Relaxed crystal structures

Sb2F7 (P21/m), relaxed in r2SCAN+rVV10:
{"group": "P2_1/m", "cell": {"a": 4.664, "b": 10.726, "c": 10.687, "beta": 95.44}, "sites": [["Sb", "2e", 0.0788, 0.25, 0.4776], ["Sb", "2e", 0.6478, 0.25, 0.0795], ["Sb", "4f", 0.3055, 0.5608, 0.2274], ["F", "2e", 0.3424, 0.25, 0.624], ["F", "2e", 0.3667, 0.25, 0.935], ["F", "2e", 0.8087, 0.25, 0.3344], ["F", "2e", 0.8511, 0.25, 0.7868], ["F", "4f", 0.0905, 0.0091, 0.7829], ["F", "4f", 0.1367, 0.6246, 0.4476], ["F", "4f", 0.2434, 0.5803, 0.0414], ["F", "4f", 0.2955, 0.1241, 0.4062], ["F", "4f", 0.367, 0.129, 0.1512]]}

ZrSbF7 (Cmme), relaxed in r2SCAN+rVV10:
{"group": "Cmme", "cell": {"a": 7.282, "b": 13.056, "c": 5.136}, "sites": [["Zr", "4a", 0.25, 0, 0], ["Sb", "4g", 0, 0.25, 0.1858], ["F", "4g", 0, 0.25, 0.552], ["F", "8m", 0, 0.0519, 0.8166], ["F", "16o", 0.1855, 0.1225, 0.2429]]}

SbO(BF4) (P21), relaxed in r2SCAN+rVV10:
{"group": "P2_1", "cell": {"a": 6.762, "b": 4.635, "c": 6.937, "beta": 107.67}, "sites": [["Sb", "2a", 0.1713, 0, 0.1335], ["O", "2a", 0.897, 0.1, 0.9459], ["B", "2a", 0.2593, 0.2926, 0.7222], ["F", "2a", 0.2446, 0.035, 0.8376], ["F", "2a", 0.3168, 0.2108, 0.5576], ["F", "2a", 0.4011, 0.4749, 0.8475], ["F", "2a", 0.0573, 0.4175, 0.6605]]}

SbOF (P21/m), relaxed in r2SCAN+rVV10:
{"group": "P2_1/m", "cell": {"a": 4.959, "b": 4.087, "c": 5.561, "beta": 115.87}, "sites": [["Sb", "2e", 0.1138, 0.25, 0.2639], ["O", "2e", 0.9007, 0.25, 0.8643], ["F", "2e", 0.5201, 0.25, 0.2862]]}

SbB2O2F5 (P1), relaxed in r2SCAN+rVV10:
{"group": "P1", "cell": {"a": 4.312, "b": 4.322, "c": 7.934, "alpha": 83.37, "beta": 75.78, "gamma": 66.79}, "sites": [["Sb", "1a", 0, 0, 0], ["F", "1a", 0.8469, 0.4805, 0.0444], ["F", "1a", 0.5013, 1.1336, 0.013], ["F", "1a", 0.9462, 0.9193, 0.2442], ["O", "1a", 0.6416, 0.1377, 0.5823], ["O", "1a", 0.4938, 0.7146, 0.4959], ["B", "1a", 0.6588, 0.4427, 0.5874], ["B", "1a", 0.4866, 1.0346, 0.4808], ["F", "1a", 0.8343, 0.4637, 0.7018], ["F", "1a", 0.2764, 0.2536, 0.3872]]}

BOF (Cc), relaxed in r2SCAN+rVV10:
{"group": "Cc", "cell": {"a": 5.986, "b": 5.771, "c": 4.341, "beta": 118.17}, "sites": [["B", "4a", 0, 0.1024, 0], ["O", "4a", 0.001, 0.0853, 0.6884], ["F", "4a", 0.0007, 0.3174, 0.1139]]}

SbB2O2F5 (P-1), relaxed in r2SCAN+rVV10:
{"group": "P-1", "cell": {"a": 4.314, "b": 4.305, "c": 14.915, "alpha": 93.68, "beta": 91.55, "gamma": 65.03}, "sites": [["Sb", "2i", 0.574, 0.5509, 0.1247], ["F", "2i", 0.4744, 0.0449, 0.1085], ["F", "2i", 1.2095, 0.6451, 0.0352], ["F", "2i", 0.1937, 0.7167, 0.2083], ["O", "2i", 0.0615, 0.9654, 0.3941], ["O", "2i", 0.88, 0.5306, 0.3462], ["B", "2i", 0.0784, 0.2736, 0.3986], ["B", "2i", 0.8606, 0.8532, 0.3432], ["F", "2i", 0.3016, 0.3099, 0.4571], ["F", "2i", 0.6069, 0.0636, 0.2924]]}

SbB2O2F5 (P-1), relaxed in r2SCAN:
{"group": "P-1", "cell": {"a": 4.46, "b": 4.331, "c": 15.334, "alpha": 94.27, "beta": 90.75, "gamma": 65.95}, "sites": [["Sb", "2i", 0.5632, 0.5413, 0.1243], ["F", "2i", 0.4733, 0.0287, 0.1116], ["F", "2i", 0.2203, 0.6224, 0.038], ["F", "2i", 0.2056, 0.6944, 0.2086], ["O", "2i", 0.0546, 0.958, 0.3927], ["O", "2i", 0.8867, 0.5157, 0.3476], ["B", "2i", 0.0743, 0.2634, 0.3975], ["B", "2i", 0.8648, 0.8371, 0.3441], ["F", "2i", 0.2889, 0.3016, 0.4537], ["F", "2i", 0.6262, 0.0346, 0.2939]]}

Sb2B4O5F8 (P1), relaxed in r2SCAN+rVV10:
{"group": "P1", "cell": {"a": 4.42, "b": 4.323, "c": 14.05, "alpha": 89.71, "beta": 96.41, "gamma": 61.52}, "sites": [["Sb", "1a", 0.631, 0.469, 0.1335], ["Sb", "1a", 0.3551, 0.5559, 0.8678], ["F", "1a", 0.5203, 0.9739, 0.1157], ["F", "1a", 0.4697, 0.0518, 0.8853], ["F", "1a", 0.2192, 0.6253, 0.0378], ["F", "1a", 0.7657, 0.4012, 0.9641], ["F", "1a", 0.2871, 0.6204, 0.2222], ["F", "1a", 0.7009, 0.4192, 0.7799], ["F", "1a", 0.7403, 0.9286, 0.3105], ["F", "1a", 0.2457, 0.1896, 0.6917], ["B", "1a", 0.0286, 0.6795, 0.3629], ["B", "1a", 0.2677, 0.0636, 0.4283], ["B", "1a", 0.7185, 0.8417, 0.5739], ["B", "1a", -0.0427, 0.2225, 0.6394], ["O", "1a", 0.0558, 0.3527, 0.3672], ["O", "1a", 0.2462, 0.7611, 0.4189], ["O", "1a", 0.4928, 0.0784, 0.5012], ["O", "1a", 0.7391, 0.5184, 0.5836], ["O", "1a", 0.9311, 0.9219, 0.6348]]}

SbB2O3F3 (P1), relaxed in r2SCAN+rVV10:
{"group": "P1", "cell": {"a": 4.525, "b": 4.299, "c": 6.324, "alpha": 100.22, "beta": 107.33, "gamma": 108.34}, "sites": [["Sb", "1a", 0.453, 0.145, 0.346], ["B", "1a", 0.1535, 0.4732, -0.0011], ["B", "1a", 0.8846, 0.8387, 0.8001], ["O", "1a", 0.1257, -0.2097, -0.0013], ["O", "1a", 0.9436, 0.1899, 0.8221], ["O", "1a", 0.4008, 0.5027, 0.1967], ["F", "1a", 0.5558, 0.6489, 0.7726], ["F", "1a", 0.922, 0.6918, 0.5926], ["F", "1a", -0.1706, 0.1652, 0.2538]]}

SbB2O3F3 (P-1), relaxed in r2SCAN+rVV10:
{"group": "P-1", "cell": {"a": 7.677, "b": 4.344, "c": 6.974, "alpha": 98.51, "beta": 76.03, "gamma": 106.4}, "sites": [["Sb", "2i", 0.2341, 0.9723, 0.8914], ["B", "2i", 0.2783, 0.4504, 0.5921], ["B", "2i", 0.274, 0.9158, 0.4017], ["O", "2i", 0.284, 0.7759, 0.5855], ["O", "2i", 0.3143, 0.259, 0.4282], ["O", "2i", 0.243, 0.3756, 0.7838], ["F", "2i", 0.4121, 0.8273, 0.2435], ["F", "2i", 0.1023, 0.7774, 0.3575], ["F", "2i", 0.9727, 0.7849, 0.8645]]}

SbB2O3F3 (C2), relaxed in r2SCAN+rVV10:
{"group": "C2", "cell": {"a": 14.763, "b": 4.295, "c": 7.179, "beta": 77.19}, "sites": [["Sb", "4c", 0.3651, 0.881, 0.876], ["B", "4c", 0.3826, 0.419, 0.5871], ["B", "4c", 0.3824, 0.9309, 0.4007], ["O", "4c", 0.3851, 0.747, 0.5825], ["O", "4c", 0.3943, 0.2538, 0.4278], ["O", "4c", 0.3737, 0.3151, 0.7701], ["F", "4c", 0.4579, 0.8239, 0.2558], ["F", "4c", 0.3007, 0.859, 0.3482], ["F", "4c", 0.2333, 0.8468, 0.8806]]}

SbB2O3F3 (P-1), relaxed in rev-vdW-DF2:
{"group": "P-1", "cell": {"a": 8.415, "b": 4.381, "c": 6.669, "alpha": 101.87, "beta": 73.15, "gamma": 105.03}, "sites": [["Sb", "2i", 0.2257, 1.0019, 0.907], ["B", "2i", 0.293, 0.4613, 0.5827], ["B", "2i", 0.3063, 0.9134, 0.3766], ["O", "2i", 0.3055, 0.7864, 0.572], ["O", "2i", 0.3375, 0.2568, 0.4077], ["O", "2i", 0.2377, 0.4, 0.7888], ["F", "2i", 0.4401, 0.8141, 0.2059], ["F", "2i", 0.1521, 0.7772, 0.323], ["F", "2i", 0.997, 0.8022, 0.8398]]}

SbB2O3F3 (Cm), relaxed in r2SCAN+rVV10:
{"group": "Cm", "cell": {"a": 4.609, "b": 7.534, "c": 6.051, "beta": 113.25}, "sites": [["Sb", "2a", 0.081, 0, 0.256], ["O", "2a", 0.3411, 0, -0.0419], ["O", "4b", 0.7906, 0.1931, 0.0142], ["B", "4b", 0.9335, 0.3319, 0.9034], ["F", "4b", 0.8356, 0.3043, 0.6586], ["F", "2a", 0.7707, 0, 0.3969]]}

SbB2O3F3 (P21), relaxed in r2SCAN+rVV10:
{"group": "P2_1", "cell": {"a": 4.501, "b": 11.416, "c": 4.303, "beta": 104.91}, "sites": [["Sb", "2a", 0.894, 0.172, 0.8471], ["B", "2a", 0.782, 0.9972, 0.3383], ["B", "2a", 0.6309, 0.8954, 0.8041], ["O", "2a", 0.7568, 0.9969, 0.6572], ["O", "2a", 0.6839, 0.9061, 0.1438], ["O", "2a", 0.9083, 0.0992, 0.2692], ["F", "2a", 0.3229, 0.8807, 0.6532], ["F", "2a", 0.7886, 0.7925, 0.7389], ["F", "2a", 0.3133, 0.1207, 0.8863]]}
